Relaxed crystal structures

Zr3NbCdAl2 (Pmmm), relaxed in r2SCAN:
{"group": "Pmmm", "cell": {"a": 5.44, "b": 9.353, "c": 5.357}, "sites": [["Zr", "2q", 0, 0, 0.2618], ["Nb", "2t", 0.5, 0.5, 0.2686], ["Zr", "2n", 0, 0.3328, 0.5], ["Zr", "2p", 0.5, 0.8232, 0.5], ["Al", "4y", 0.2536, 0.2551, 0], ["Cd", "1b", 0.5, 0, 0], ["Cd", "1e", 0, 0.5, 0]]}

Zr3MoCdAl2 (Pmmm), relaxed in r2SCAN:
{"group": "Pmmm", "cell": {"a": 5.397, "b": 9.219, "c": 5.338}, "sites": [["Zr", "2q", 0, 0, 0.2638], ["Mo", "2t", 0.5, 0.5, 0.2789], ["Zr", "2n", 0, 0.3358, 0.5], ["Zr", "2p", 0.5, 0.8205, 0.5], ["Al", "4y", 0.2564, 0.2586, 0], ["Cd", "1b", 0.5, 0, 0], ["Cd", "1e", 0, 0.5, 0]]}

Zr5Nb3Cd2Al4 (Pmm2), relaxed in r2SCAN:
{"group": "Pmm2", "cell": {"a": 5.31, "b": 5.407, "c": 9.303}, "sites": [["Zr", "2e", 0.2627, 0, 0], ["Nb", "2f", 0.2688, 0.5, 0.5029], ["Zr", "1c", 0.5, 0, 0.3341], ["Zr", "1c", 0.5, 0, 0.6705], ["Zr", "1d", 0.5, 0.5, 0.1725], ["Nb", "1d", 0.5, 0.5, 0.8218], ["Al", "2g", 0, 0.2534, 0.2562], ["Al", "2g", 0, 0.2567, 0.7481], ["Cd", "1b", 0, 0.5, -0.0007], ["Cd", "1a", 0, 0, 0.5029]]}

Zr5Nb3Cd2Al4 (Pm), relaxed in r2SCAN:
{"group": "Pm", "cell": {"a": 5.392, "b": 5.308, "c": 9.343, "beta": 90.07}, "sites": [["Zr", "2c", 0.997, 0.2629, 0.003], ["Nb", "2c", 0.5037, 0.2662, 0.4936], ["Nb", "1b", -0.0019, 0.5, 0.3342], ["Zr", "1b", 0.9932, 0.5, 0.6539], ["Zr", "1b", 0.4979, 0.5, 0.1742], ["Zr", "1b", 0.504, 0.5, 0.8243], ["Al", "1a", 0.2477, 0, 0.2565], ["Al", "1a", 0.7501, 0, 0.2561], ["Cd", "1a", 0.247, 0, 0.7399], ["Al", "1a", 0.7448, 0, 0.7398], ["Cd", "1a", 0.4997, 0, 0.0019], ["Al", "1a", -0.0033, 0, 0.494]]}

Zr3TiCdAl2 (Pmmm), relaxed in r2SCAN:
{"group": "Pmmm", "cell": {"a": 5.442, "b": 9.324, "c": 5.357}, "sites": [["Zr", "2q", 0, 0, 0.2606], ["Ti", "2t", 0.5, 0.5, 0.2602], ["Zr", "2n", 0, 0.3327, 0.5], ["Zr", "2p", 0.5, 0.8203, 0.5], ["Al", "4y", 0.2527, 0.2549, 0], ["Cd", "1b", 0.5, 0, 0], ["Cd", "1e", 0, 0.5, 0]]}

Zr5Nb3Cd3Al3 (Pmm2), relaxed in r2SCAN:
{"group": "Pmm2", "cell": {"a": 5.328, "b": 5.423, "c": 9.414}, "sites": [["Zr", "2e", 0.2639, 0, 0], ["Nb", "2f", 0.2689, 0.5, 0.5173], ["Zr", "1c", 0.5, 0, 0.3481], ["Zr", "1c", 0.5, 0, 0.6728], ["Zr", "1d", 0.5, 0.5, 0.1707], ["Nb", "1d", 0.5, 0.5, 0.8287], ["Cd", "2g", 0, 0.2513, 0.2636], ["Al", "2g", 0, 0.2545, 0.7507], ["Cd", "1b", 0, 0.5, -0.0017], ["Al", "1a", 0, 0, 0.5112]]}
